Relaxed crystal structures

Nb2VC2 (C2/m), relaxed in r2SCAN:
{"group": "C2/m", "cell": {"a": 9.778, "b": 4.514, "c": 6.032, "beta": 113.43}, "sites": [["Nb", "4i", 0.0163, 0, 0.2618], ["Nb", "4i", 0.3282, 0, 0.9068], ["V", "4i", 0.3512, 0, 0.3999], ["C", "4i", 0.1685, 0, 0.0886], ["C", "4i", 0.4968, 0, 0.7409]]}

Nb2VC2 (R-3m), relaxed in r2SCAN:
{"group": "R-3m", "cell": {"a": 3.098, "c": 21.698}, "sites": [["V", "3a", 0, 0, 0], ["Nb", "6c", 0, 0, 0.2242], ["C", "6c", 0, 0, 0.388]]}
